Relaxed surfaces of S2Ta2P11Ni7Mo3 (P3m1)

Miller indices refer to the conventional cell with roughly a = 3.4 Å, c = 35.9 Å. A slab's termination, or an adsorbate's site, needn't be the most stable one. Unless it was free, the lattice is the bulk crystal's, which may come from another functional.

A (0001) slab (3 Mo, 7 Ni, 11 P, 2 S and 2 Ta atoms), relaxed in RPBE with the first 19 atoms held:
25
Lattice="3.3585 0 0 -1.6793 2.9085 0 0 0 47.883" pbc="T T F"
Ni 0 0 11.845
P 1.679 0.97 13.062
Ni 0 0 14.355
P 0 1.939 15.591
Mo 0 0 17.127
P 0 1.939 18.651
Ni 0 0 19.909
P 1.679 0.97 21.165
Mo 0 0 22.691
P 1.679 0.97 24.228
Ni 0 0 25.46
P 0 1.939 26.723
Ni 0 0 27.992
P 1.679 0.97 29.225
Mo 0 0 30.756
P 1.679 0.97 32.289
Ni 0 0 33.526
P 0 1.939 34.821
Ni 0 0 36.038
S 0 1.939 7.392
Ta 0 0 8.968
P 0 1.939 10.605
P 1.679 0.97 37.278
Ta 0 0 38.915
S 1.679 0.97 40.491

A (0001) slab (3 Mo, 7 Ni, 11 P, 2 S and 2 Ta atoms), relaxed in RPBE with the first 12 atoms held:
25
Lattice="3.3585 0 0 -1.6793 2.9085 0 0 0 47.883" pbc="T T F"
S 0 1.939 6.142
Ta 0 0 7.718
P 0 1.939 9.355
Ni 0 0 10.595
P 1.679 0.97 11.812
Ni 0 0 13.105
P 0 1.939 14.341
Mo 0 0 15.877
P 0 1.939 17.401
Ni 0 0 18.659
P 1.679 0.97 19.915
Mo 0 0 21.441
P 1.679 0.97 22.991
Ni 0 0 24.249
P 0 1.939 25.533
Ni 0 0 26.821
P 1.679 0.97 28.082
Mo 0 0 29.622
P 1.679 0.97 31.165
Ni 0 0 32.428
P 0 1.939 33.745
Ni 0 0 34.979
P 1.679 0.97 36.215
Ta 0 0 37.852
S 1.679 0.97 39.429

A (0001) slab with C added as an adsorbate (1 C, 12 Mo, 28 Ni, 44 P, 8 S and 8 Ta atoms), relaxed in RPBE with the first 52 atoms held:
101
Lattice="6.717 0 0 -3.3585 5.8171 0 0 0 47.883" pbc="T T F"
S 1.679 0.97 6.142
S 5.038 0.97 6.142
S 0 3.878 6.142
S 3.359 3.878 6.142
Ta 0 0 7.718
Ta 3.359 0 7.718
Ta -1.679 2.909 7.718
Ta 1.679 2.909 7.718
P 1.679 0.97 9.355
P 5.038 0.97 9.355
P 0 3.878 9.355
P 3.359 3.878 9.355
Ni 0 0 10.595
Ni 3.359 0 10.595
Ni -1.679 2.909 10.595
Ni 1.679 2.909 10.595
P 0 1.939 11.812
P 3.359 1.939 11.812
P -1.679 4.848 11.812
P 1.679 4.848 11.812
Ni 0 0 13.107
Ni 3.359 0 13.107
Ni -1.679 2.909 13.107
Ni 1.679 2.909 13.107
P 1.679 0.97 14.344
P 5.038 0.97 14.344
P 0 3.878 14.344
P 3.359 3.878 14.344
Mo 0 0 15.877
Mo 3.359 0 15.877
Mo -1.679 2.909 15.877
Mo 1.679 2.909 15.877
P 1.679 0.97 17.408
P 5.038 0.97 17.408
P 0 3.878 17.408
P 3.359 3.878 17.408
Ni 0 0 18.641
Ni 3.359 0 18.641
Ni -1.679 2.909 18.641
Ni 1.679 2.909 18.641
P 0 1.939 19.91
P 3.359 1.939 19.91
P -1.679 4.848 19.91
P 1.679 4.848 19.91
Ni 0 0 21.173
Ni 3.359 0 21.173
Ni -1.679 2.909 21.173
Ni 1.679 2.909 21.173
P 1.679 0.97 22.405
P 5.038 0.97 22.405
P 0 3.878 22.405
P 3.359 3.878 22.405
Mo 0 0 23.959
Mo -1.679 2.909 23.959
Mo 1.679 2.909 23.959
Mo 0 5.816 23.959
P 1.679 0.969 25.496
P 5.038 0.969 25.496
P 0 3.878 25.498
P 3.359 3.878 25.496
Ni 0 0 26.778
Ni 3.359 0.002 26.776
Ni 1.681 2.908 26.776
Ni 5.036 2.908 26.776
P 0 1.938 28.057
P 3.359 1.939 28.064
P -1.68 4.848 28.057
P 1.68 4.848 28.057
Mo 0 0 29.599
Mo -1.674 2.912 29.592
Mo 1.674 2.912 29.592
Mo 0 5.811 29.592
P 0 1.94 31.148
P 3.359 1.939 31.129
P -1.678 4.847 31.148
P 1.678 4.847 31.148
Ni 0 0 32.402
Ni 3.359 0.011 32.397
Ni 1.688 2.903 32.397
Ni 5.029 2.903 32.397
P 1.682 0.971 33.7
P 5.035 0.971 33.7
P 0 3.878 33.685
P 3.359 3.875 33.7
Ni 0 0 34.945
Ni 3.359 0.01 34.97
Ni 1.688 2.903 34.97
Ni 5.029 2.903 34.97
P 0 1.955 36.226
P -1.666 4.84 36.226
P 1.666 4.84 36.226
P 3.359 1.939 36.27
Ta 0 0 37.771
Ta 3.359 0.023 37.86
Ta 1.7 2.897 37.86
Ta 5.017 2.897 37.86
S 0 1.878 39.504
S 3.359 1.939 39.454
S -1.732 4.878 39.504
S 1.732 4.878 39.504
C 0 0 40.102

A (0001) slab with C added as an adsorbate (1 C, 12 Mo, 28 Ni, 44 P, 8 S and 8 Ta atoms), relaxed in RPBE with the first 48 atoms held:
101
Lattice="6.717 0 0 -3.3585 5.8171 0 0 0 47.883" pbc="T T F"
S 0 1.939 6.142
S 3.359 1.939 6.142
S -1.679 4.848 6.142
S 1.679 4.848 6.142
Ta 0 0 7.718
Ta 3.359 0 7.718
Ta -1.679 2.909 7.718
Ta 1.679 2.909 7.718
P 0 1.939 9.355
P 3.359 1.939 9.355
P -1.679 4.848 9.355
P 1.679 4.848 9.355
Ni 0 0 10.595
Ni 3.359 0 10.595
Ni -1.679 2.909 10.595
Ni 1.679 2.909 10.595
P 1.679 0.97 11.812
P 5.038 0.97 11.812
P 0 3.878 11.812
P 3.359 3.878 11.812
Ni 0 0 13.105
Ni 3.359 0 13.105
Ni -1.679 2.909 13.105
Ni 1.679 2.909 13.105
P 0 1.939 14.341
P 3.359 1.939 14.341
P -1.679 4.848 14.341
P 1.679 4.848 14.341
Mo 0 0 15.877
Mo 3.359 0 15.877
Mo -1.679 2.909 15.877
Mo 1.679 2.909 15.877
P 0 1.939 17.401
P 3.359 1.939 17.401
P -1.679 4.848 17.401
P 1.679 4.848 17.401
Ni 0 0 18.659
Ni 3.359 0 18.659
Ni -1.679 2.909 18.659
Ni 1.679 2.909 18.659
P 1.679 0.97 19.915
P 5.038 0.97 19.915
P 0 3.878 19.915
P 3.359 3.878 19.915
Mo 0 0 21.441
Mo 3.359 0 21.441
Mo -1.679 2.909 21.441
Mo 1.679 2.909 21.441
P 1.679 0.969 22.987
P 5.038 0.969 22.987
P 0 3.878 22.989
P 3.358 3.878 22.987
Ni 0 0 24.248
Ni 3.358 0.001 24.248
Ni 1.68 2.908 24.248
Ni 5.036 2.908 24.248
P -0.001 1.938 25.534
P 3.358 1.939 25.536
P -1.68 4.847 25.534
P 1.679 4.847 25.534
Ni -1.679 2.909 26.824
Ni 1.677 2.909 26.824
Ni -0.001 5.815 26.824
Ni 3.357 5.817 26.826
P 1.677 0.968 28.084
P 5.037 0.968 28.084
P -0.001 3.877 28.09
P 3.357 3.878 28.084
Mo 3.357 0.005 29.624
Mo 1.683 2.905 29.624
Mo 5.031 2.905 29.624
Mo 3.357 5.816 29.631
P 1.679 0.969 31.179
P 5.036 0.969 31.179
P -0.001 3.877 31.161
P 3.357 3.876 31.179
Ni -1.672 2.913 32.427
Ni 1.669 2.913 32.427
Ni -0.001 5.806 32.427
Ni 3.357 5.816 32.432
P -0.002 1.942 33.734
P 3.357 1.938 33.72
P -1.678 4.845 33.734
P 1.674 4.845 33.734
Ni -1.672 2.913 35.003
Ni 1.668 2.913 35.003
Ni -0.002 5.805 35.003
Ni 3.357 5.816 34.978
P 1.691 0.976 36.258
P 5.022 0.976 36.258
P -0.002 3.877 36.303
P 3.357 3.861 36.258
Ta 3.356 5.816 37.802
Ta -1.66 2.92 37.892
Ta 1.656 2.919 37.892
Ta -0.002 5.792 37.892
S 1.624 0.937 39.536
S 5.09 0.937 39.536
S -0.002 3.877 39.487
S 3.356 3.939 39.536
C 3.357 5.816 40.135

A (0001) slab with C added as an adsorbate (1 C, 12 Mo, 28 Ni, 44 P, 8 S and 8 Ta atoms), relaxed in RPBE with the first 48 atoms held:
101
Lattice="6.717 0 0 -3.3585 5.8171 0 0 0 47.883" pbc="T T F"
S 0 1.939 6.142
S 3.359 1.939 6.142
S -1.679 4.848 6.142
S 1.679 4.848 6.142
Ta 0 0 7.718
Ta 3.359 0 7.718
Ta -1.679 2.909 7.718
Ta 1.679 2.909 7.718
P 0 1.939 9.355
P 3.359 1.939 9.355
P -1.679 4.848 9.355
P 1.679 4.848 9.355
Ni 0 0 10.595
Ni 3.359 0 10.595
Ni -1.679 2.909 10.595
Ni 1.679 2.909 10.595
P 1.679 0.97 11.812
P 5.038 0.97 11.812
P 0 3.878 11.812
P 3.359 3.878 11.812
Ni 0 0 13.105
Ni 3.359 0 13.105
Ni -1.679 2.909 13.105
Ni 1.679 2.909 13.105
P 0 1.939 14.341
P 3.359 1.939 14.341
P -1.679 4.848 14.341
P 1.679 4.848 14.341
Mo 0 0 15.877
Mo 3.359 0 15.877
Mo -1.679 2.909 15.877
Mo 1.679 2.909 15.877
P 0 1.939 17.401
P 3.359 1.939 17.401
P -1.679 4.848 17.401
P 1.679 4.848 17.401
Ni 0 0 18.659
Ni 3.359 0 18.659
Ni -1.679 2.909 18.659
Ni 1.679 2.909 18.659
P 1.679 0.97 19.915
P 5.038 0.97 19.915
P 0 3.878 19.915
P 3.359 3.878 19.915
Mo 0 0 21.441
Mo 3.359 0 21.441
Mo -1.679 2.909 21.441
Mo 1.679 2.909 21.441
P 1.68 0.969 22.988
P 5.037 0.969 22.988
P 0 3.878 22.988
P 3.359 3.878 22.989
Ni 0 0.001 24.247
Ni 3.359 0 24.248
Ni -1.679 2.908 24.247
Ni 1.679 2.908 24.247
P 0 1.939 25.536
P 3.359 1.939 25.533
P -1.679 4.848 25.533
P 1.679 4.848 25.533
Ni 3.359 0 26.826
Ni 1.681 2.91 26.824
Ni 5.036 2.91 26.824
Ni 3.359 5.815 26.824
P 1.68 0.969 28.084
P 5.037 0.969 28.084
P 0 3.879 28.084
P 3.359 3.878 28.093
Mo 0 0.009 29.623
Mo 3.359 0 29.628
Mo -1.672 2.904 29.623
Mo 1.672 2.904 29.623
P 1.679 0.97 31.174
P 5.038 0.97 31.174
P 0 3.877 31.174
P 3.359 3.878 31.16
Ni 3.359 0 32.432
Ni 1.684 2.911 32.429
Ni 5.033 2.911 32.429
Ni 3.359 5.812 32.429
P 3.359 1.955 33.714
P -1.693 4.84 33.714
P 1.693 4.84 33.714
P 0 1.939 33.765
Ni 3.359 0 34.943
Ni 1.719 2.931 35.004
Ni 4.998 2.931 35.004
Ni 3.359 5.772 35.004
P 1.688 0.964 36.231
P 5.029 0.964 36.231
P 0 3.888 36.231
P 3.359 3.878 36.362
C 0 1.939 37.187
Ta 3.359 0 37.901
Ta 1.698 2.919 37.999
Ta 5.019 2.919 37.999
Ta 3.359 5.795 37.999
S 1.722 0.945 39.558
S 4.995 0.945 39.558
S 0 3.927 39.558
S 3.359 3.878 39.634

A (0001) slab with CH3 added as an adsorbate (1 C, 3 H, 12 Mo, 28 Ni, 44 P, 8 S and 8 Ta atoms), relaxed in RPBE with the first 52 atoms held:
104
Lattice="6.717 0 0 -3.3585 5.8171 0 0 0 47.883" pbc="T T F"
S 1.679 0.97 6.142
S 5.038 0.97 6.142
S 0 3.878 6.142
S 3.359 3.878 6.142
Ta 0 0 7.718
Ta 3.359 0 7.718
Ta -1.679 2.909 7.718
Ta 1.679 2.909 7.718
P 1.679 0.97 9.355
P 5.038 0.97 9.355
P 0 3.878 9.355
P 3.359 3.878 9.355
Ni 0 0 10.595
Ni 3.359 0 10.595
Ni -1.679 2.909 10.595
Ni 1.679 2.909 10.595
P 0 1.939 11.812
P 3.359 1.939 11.812
P -1.679 4.848 11.812
P 1.679 4.848 11.812
Ni 0 0 13.107
Ni 3.359 0 13.107
Ni -1.679 2.909 13.107
Ni 1.679 2.909 13.107
P 1.679 0.97 14.344
P 5.038 0.97 14.344
P 0 3.878 14.344
P 3.359 3.878 14.344
Mo 0 0 15.877
Mo 3.359 0 15.877
Mo -1.679 2.909 15.877
Mo 1.679 2.909 15.877
P 1.679 0.97 17.408
P 5.038 0.97 17.408
P 0 3.878 17.408
P 3.359 3.878 17.408
Ni 0 0 18.641
Ni 3.359 0 18.641
Ni -1.679 2.909 18.641
Ni 1.679 2.909 18.641
P 0 1.939 19.91
P 3.359 1.939 19.91
P -1.679 4.848 19.91
P 1.679 4.848 19.91
Ni 0 0 21.173
Ni 3.359 0 21.173
Ni -1.679 2.909 21.173
Ni 1.679 2.909 21.173
P 1.679 0.97 22.405
P 5.038 0.97 22.405
P 0 3.878 22.405
P 3.359 3.878 22.405
Mo 0 0 23.958
Mo -1.679 2.909 23.959
Mo 1.679 2.909 23.959
Mo 0 5.816 23.959
P 1.679 0.969 25.495
P 5.038 0.969 25.495
P 0 3.878 25.496
P 3.359 3.878 25.495
Ni 0 0 26.776
Ni 3.359 0 26.776
Ni -1.679 2.908 26.776
Ni 1.679 2.908 26.776
P 0 1.939 28.06
P 3.359 1.939 28.055
P -1.679 4.847 28.06
P 1.679 4.847 28.06
Mo 0 0 29.593
Mo 3.359 0.004 29.592
Mo 1.683 2.907 29.592
Mo 5.034 2.907 29.592
P 0 1.94 31.138
P -1.678 4.847 31.138
P 1.678 4.847 31.138
P 3.359 1.939 31.153
Ni 0 0 32.393
Ni -1.669 2.914 32.398
Ni 1.669 2.914 32.398
Ni 0 5.806 32.398
P 1.684 0.972 33.697
P 5.033 0.972 33.697
P 0 3.878 33.727
P 3.359 3.873 33.697
Ni 0 0 34.937
Ni 3.359 0.022 34.962
Ni 1.698 2.898 34.962
Ni 5.019 2.898 34.962
P 0 1.931 36.18
P -1.686 4.851 36.18
P 1.686 4.851 36.18
P 3.359 1.939 36.289
Ta 0 0 37.797
Ta -1.612 2.947 37.814
Ta 1.612 2.947 37.814
Ta 0 5.74 37.814
S 3.359 1.939 39.307
S 0 1.929 39.417
S -1.688 4.852 39.417
S 1.688 4.852 39.417
C 3.359 1.939 41.131
H 2.455 1.417 41.462
H 4.262 1.417 41.462
H 3.359 2.982 41.462
